Relaxed structures: AgFeI4

In AgFeI4, every Ag atom was replaced by Na, Cu or Au. Each began in the structure of AgFeI4, and the atoms and the lattice relaxed within its symmetry.

AgFeI4 (I-4), spin-polarized, not the ground state, relaxed in r2SCAN (our DFT code):
{"group": "I-4", "cell": {"a": 6.397, "c": 11.83}, "sites": [["Ag", "2a", 0, 0, 0], ["Fe", "2d", 0, 0.5, 0.75], ["I", "8g", 0.222, 0.2523, 0.6296]]}

AgFeI4 (I-4), spin-polarized, not the ground state, relaxed in AM05 (SIESTA):
{"group": "I-4", "cell": {"a": 6.208, "c": 11.459}, "sites": [["Ag", "2a", 0, 0, 0], ["Fe", "2d", 0, 0.5, 0.75], ["I", "8g", 0.2212, 0.2394, 0.6293]]}

NaFeI4 (I-4), spin-polarized, not the ground state, relaxed in PBEsol (our DFT code) (doubtful: two programs disagree under PBEsol):
{"group": "I-4", "cell": {"a": 6.826, "c": 11.139}, "sites": [["Fe", "2d", 0, 0.5, 0.75], ["I", "8g", 0.181, 0.2501, 0.6248], ["Na", "2a", 0, 0, 0]]}

CuFeI4 (I-4), spin-polarized, not the ground state, relaxed in PBEsol (our DFT code):
{"group": "I-4", "cell": {"a": 6.014, "c": 11.312}, "sites": [["Cu", "2a", 0, 0, 0], ["Fe", "2d", 0, 0.5, 0.75], ["I", "8g", 0.246, 0.2521, 0.6248]]}

AuFeI4 (I-4), spin-polarized, not the ground state, relaxed in PBEsol (our DFT code):
{"group": "I-4", "cell": {"a": 6.088, "c": 11.563}, "sites": [["Au", "2a", 0, 0, 0], ["Fe", "2d", 0, 0.5, 0.75], ["I", "8g", 0.2278, 0.2395, 0.6289]]}

AuFeI4 (I-4), spin-polarized, not the ground state, relaxed in AM05 (SIESTA):
{"group": "I-4", "cell": {"a": 6.174, "c": 11.282}, "sites": [["Au", "2a", 0, 0, 0], ["Fe", "2d", 0, 0.5, 0.75], ["I", "8g", 0.2237, 0.2365, 0.629]]}

AuFeI4 (I-4), held on the lattice of AgFeI4, spin-polarized, relaxed in r2SCAN (our DFT code):
{"group": "I-4", "cell": {"a": 6.397, "c": 11.831}, "sites": [["Au", "2a", 0, 0, 0], ["Fe", "2d", 0, 0.5, 0.75], ["I", "8g", 0.2281, 0.2573, 0.6291]]}

AuFeI4 (I-4), held on the lattice of AgFeI4, spin-polarized, relaxed in PBEsol (our DFT code):
{"group": "I-4", "cell": {"a": 6.169, "c": 11.598}, "sites": [["Au", "2a", 0, 0, 0], ["Fe", "2d", 0, 0.5, 0.75], ["I", "8g", 0.2277, 0.2457, 0.6287]]}
